Relaxed structures from a DFT study of the etch step (*N)2(*NCl)GaCl → the surface without it + GaCl(g) (GaCl leaving; once the site has reacted with 1 Cl2) on bare GaN(10-10)

They can include metastable forms, forms that only their symmetry keeps from distorting, and reference structures, such as a clean host or a free molecule. Many lattices were held, and may come from another functional. Learned potentials proposed many of the starting structures, and made any amorphous part.

A slab (2 Cl, 48 Ga and 48 N atoms), relaxed in r2SCAN+rVV10 with the first 48 atoms held:
98
Lattice="10.8451 0 0 -4.9375 9.0948 0 0 0 25" pbc="T T F"
N 8.517 0.959 6
N 0.464 2.475 6
N 3.256 3.991 6
N 6.048 5.507 6
N -2.005 7.022 6
N 0.787 8.538 6
Ga 1.319 0.9 6.248
Ga 4.111 2.416 6.248
Ga 6.903 3.932 6.249
Ga -1.15 5.448 6.248
Ga 1.642 6.963 6.248
Ga 4.434 8.479 6.248
Ga 6.825 0.746 6.797
Ga -1.228 2.262 6.797
Ga 1.564 3.777 6.797
Ga 4.356 5.293 6.797
Ga -3.697 6.809 6.797
Ga -0.904 8.325 6.797
N 3.105 0.939 6.881
N 5.897 2.455 6.882
N -2.155 3.97 6.882
N 0.637 5.486 6.881
N 3.429 7.002 6.881
N -4.624 8.518 6.881
N 7.118 0.207 8.729
N -0.935 1.723 8.729
N 1.857 3.238 8.729
N 4.649 4.754 8.729
N -3.404 6.27 8.729
N -0.612 7.786 8.729
Ga -0.011 0.02 8.779
Ga 2.781 1.536 8.779
Ga 5.574 3.052 8.779
Ga -2.48 4.567 8.779
Ga 0.313 6.083 8.779
Ga 3.105 7.599 8.779
N 1.699 0.199 9.649
Ga 8.215 1.515 9.622
N 4.491 1.715 9.649
Ga 0.163 3.03 9.622
N 7.283 3.232 9.65
Ga 2.955 4.546 9.622
N -0.77 4.747 9.649
Ga 5.747 6.062 9.622
N 2.023 6.262 9.649
Ga -2.306 7.577 9.622
N 4.815 7.778 9.649
Ga 0.486 9.093 9.622
Ga 1.385 0.736 11.508
N 8.513 0.95 11.484
Ga 4.207 2.266 11.518
N 0.458 2.451 11.462
Ga 6.989 3.818 11.534
N 3.284 3.988 11.47
Ga -1.119 5.31 11.467
N 6.052 5.529 11.476
Ga 1.729 6.866 11.468
N -2.008 7.029 11.474
Ga 4.512 8.327 11.537
N 0.775 8.555 11.473
Ga 1.571 3.763 12.295
N 0.648 5.464 12.26
Ga 6.802 0.777 12.371
N 3.073 0.96 12.417
Ga 9.596 2.298 12.351
N 5.896 2.497 12.434
Ga 4.361 5.326 12.364
Ga -0.948 8.341 12.42
N -2.14 4.018 12.462
Ga -3.672 6.833 12.459
N 3.377 7.016 12.475
N -4.635 8.544 12.451
Ga 0.294 6.118 13.97
N 9.895 1.723 14.211
N 1.869 3.238 14.167
N 7.428 6.256 14.243
N -0.509 7.764 14.199
N 7.132 0.209 14.291
Ga 2.824 1.504 14.298
N 4.64 4.763 14.282
Ga 5.874 9.066 14.338
Ga 5.607 3.054 14.372
Ga -2.506 4.645 14.404
Ga 3.1 7.61 14.398
Ga 5.3 0.137 14.879
Ga 8.133 1.696 14.895
Ga 2.884 4.641 14.86
Ga 5.729 6.246 14.906
Ga 0.151 3.06 14.977
N 4.485 1.746 15.148
N 7.304 3.275 15.205
N -0.628 4.793 15.214
N 4.775 7.783 15.205
N 1.571 0.437 15.31
N 1.893 6.199 15.25
Ga 0.385 5.855 16.425
Cl 1.027 1.509 16.623
Cl 0.15 6.477 18.415

A slab (1 Cl, 47 Ga and 48 N atoms), relaxed in r2SCAN+rVV10 with the first 48 atoms held:
96
Lattice="10.8451 0 0 -4.9375 9.0948 0 0 0 25" pbc="T T F"
N 8.517 0.959 6
N 0.464 2.475 6
N 3.256 3.991 6
N 6.048 5.507 6
N -2.005 7.022 6
N 0.787 8.538 6
Ga 1.319 0.9 6.248
Ga 4.111 2.416 6.248
Ga 6.903 3.932 6.249
Ga -1.15 5.448 6.248
Ga 1.642 6.963 6.248
Ga 4.434 8.479 6.248
Ga 6.825 0.746 6.797
Ga -1.228 2.262 6.797
Ga 1.564 3.777 6.797
Ga 4.356 5.293 6.797
Ga -3.697 6.809 6.797
Ga -0.904 8.325 6.797
N 3.105 0.939 6.881
N 5.897 2.455 6.882
N -2.155 3.97 6.882
N 0.637 5.486 6.881
N 3.429 7.002 6.881
N -4.624 8.518 6.881
N 7.118 0.207 8.729
N -0.935 1.723 8.729
N 1.857 3.238 8.729
N 4.649 4.754 8.729
N -3.404 6.27 8.729
N -0.612 7.786 8.729
Ga -0.011 0.02 8.779
Ga 2.781 1.536 8.779
Ga 5.574 3.052 8.779
Ga -2.48 4.567 8.779
Ga 0.313 6.083 8.779
Ga 3.105 7.599 8.779
N 1.699 0.199 9.649
Ga 8.215 1.515 9.622
N 4.491 1.715 9.649
Ga 0.163 3.03 9.622
N 7.283 3.232 9.65
Ga 2.955 4.546 9.622
N -0.77 4.747 9.649
Ga 5.747 6.062 9.622
N 2.023 6.262 9.649
Ga -2.306 7.577 9.622
N 4.815 7.778 9.649
Ga 0.486 9.093 9.622
Ga 1.398 0.754 11.503
N 8.513 0.952 11.478
Ga 4.188 2.272 11.515
N 0.47 2.463 11.471
Ga 6.982 3.801 11.517
N 3.264 3.992 11.479
Ga -1.071 5.302 11.509
N 6.05 5.514 11.472
Ga 1.71 6.827 11.515
N -1.999 7.016 11.462
Ga 4.516 8.333 11.513
N 0.783 8.543 11.472
Ga -1.244 2.298 12.348
Ga 1.54 3.812 12.349
Ga 6.799 0.774 12.364
N 3.087 0.942 12.416
N 5.883 2.487 12.418
N -2.164 3.994 12.409
Ga 4.35 5.33 12.363
N 0.623 5.508 12.406
Ga -3.669 6.829 12.405
N 3.411 7.031 12.417
Ga -0.933 8.316 12.404
N -4.617 8.535 12.417
N 9.904 1.68 14.196
N 1.898 3.217 14.195
N 7.42 6.178 14.186
N -0.521 7.755 14.185
N 7.11 0.186 14.269
Ga 2.827 1.51 14.284
Ga 5.595 3.042 14.345
N 4.673 4.752 14.27
Ga 3.101 7.574 14.342
Ga 5.89 9.065 14.285
Ga -2.443 4.583 14.355
Ga 0.281 6.06 14.352
Ga 5.293 0.123 14.909
Ga 8.146 1.664 14.883
Ga 2.87 4.685 14.881
Ga 5.715 6.242 14.908
Ga 0.141 3.073 14.989
N 4.491 1.735 15.161
N 7.297 3.238 15.166
N -0.728 4.673 15.158
N 2.011 6.254 15.166
N 4.796 7.791 15.162
N 1.608 0.364 15.276
Cl 1.046 1.402 16.602

A slab (1 Cl, 47 Ga and 48 N atoms, net moment 2 μB), relaxed in r2SCAN+rVV10 with the first 48 atoms held:
96
Lattice="10.8451 0 0 -4.9375 9.0948 0 0 0 25" pbc="T T F"
N 8.517 0.959 6
N 0.464 2.475 6
N 3.256 3.991 6
N 6.048 5.507 6
N -2.005 7.022 6
N 0.787 8.538 6
Ga 1.319 0.9 6.248
Ga 4.111 2.416 6.248
Ga 6.903 3.932 6.249
Ga -1.15 5.448 6.248
Ga 1.642 6.963 6.248
Ga 4.434 8.479 6.248
Ga 6.825 0.746 6.797
Ga -1.228 2.262 6.797
Ga 1.564 3.777 6.797
Ga 4.356 5.293 6.797
Ga -3.697 6.809 6.797
Ga -0.904 8.325 6.797
N 3.105 0.939 6.881
N 5.897 2.455 6.882
N -2.155 3.97 6.882
N 0.637 5.486 6.881
N 3.429 7.002 6.881
N -4.624 8.518 6.881
N 7.118 0.207 8.729
N -0.935 1.723 8.729
N 1.857 3.238 8.729
N 4.649 4.754 8.729
N -3.404 6.27 8.729
N -0.612 7.786 8.729
Ga -0.011 0.02 8.779
Ga 2.781 1.536 8.779
Ga 5.574 3.052 8.779
Ga -2.48 4.567 8.779
Ga 0.313 6.083 8.779
Ga 3.105 7.599 8.779
N 1.699 0.199 9.649
Ga 8.215 1.515 9.622
N 4.491 1.715 9.649
Ga 0.163 3.03 9.622
N 7.283 3.232 9.65
Ga 2.955 4.546 9.622
N -0.77 4.747 9.649
Ga 5.747 6.062 9.622
N 2.023 6.262 9.649
Ga -2.306 7.577 9.622
N 4.815 7.778 9.649
Ga 0.486 9.093 9.622
Ga 1.394 0.759 11.5
N 8.516 0.953 11.48
Ga 4.193 2.275 11.51
N 0.465 2.47 11.476
Ga 6.981 3.794 11.518
N 3.258 3.989 11.481
Ga -1.073 5.303 11.51
N 6.048 5.509 11.475
Ga 1.712 6.824 11.518
N -2.002 7.015 11.463
Ga 4.508 8.329 11.51
N 0.784 8.54 11.475
Ga 6.804 0.772 12.361
N 3.085 0.946 12.405
Ga -1.245 2.295 12.352
N 5.882 2.482 12.418
Ga 1.541 3.811 12.354
N -2.167 3.998 12.416
Ga 4.346 5.325 12.36
N 0.617 5.511 12.416
Ga -3.681 6.834 12.377
N 3.412 7.028 12.418
Ga -0.936 8.325 12.376
N -4.621 8.537 12.407
N 9.911 1.678 14.211
N 1.891 3.21 14.211
N 7.387 6.148 14.165
N -0.484 7.764 14.165
N 7.124 0.183 14.265
Ga 2.858 1.523 14.267
N 4.662 4.737 14.266
Ga 5.859 9.043 14.269
Ga 5.604 3.035 14.355
Ga -2.435 4.547 14.373
Ga 0.298 6.033 14.375
Ga 3.1 7.558 14.355
Ga 5.324 0.141 14.906
Ga 8.142 1.658 14.888
Ga 2.871 4.684 14.886
Ga 5.68 6.222 14.908
Ga 0.135 3.077 14.97
N 1.607 0.365 15.173
N 4.492 1.733 15.162
N 7.295 3.234 15.165
N -0.734 4.673 15.162
N 2.008 6.252 15.164
N 4.795 7.786 15.164
Cl 1.133 1.242 16.607
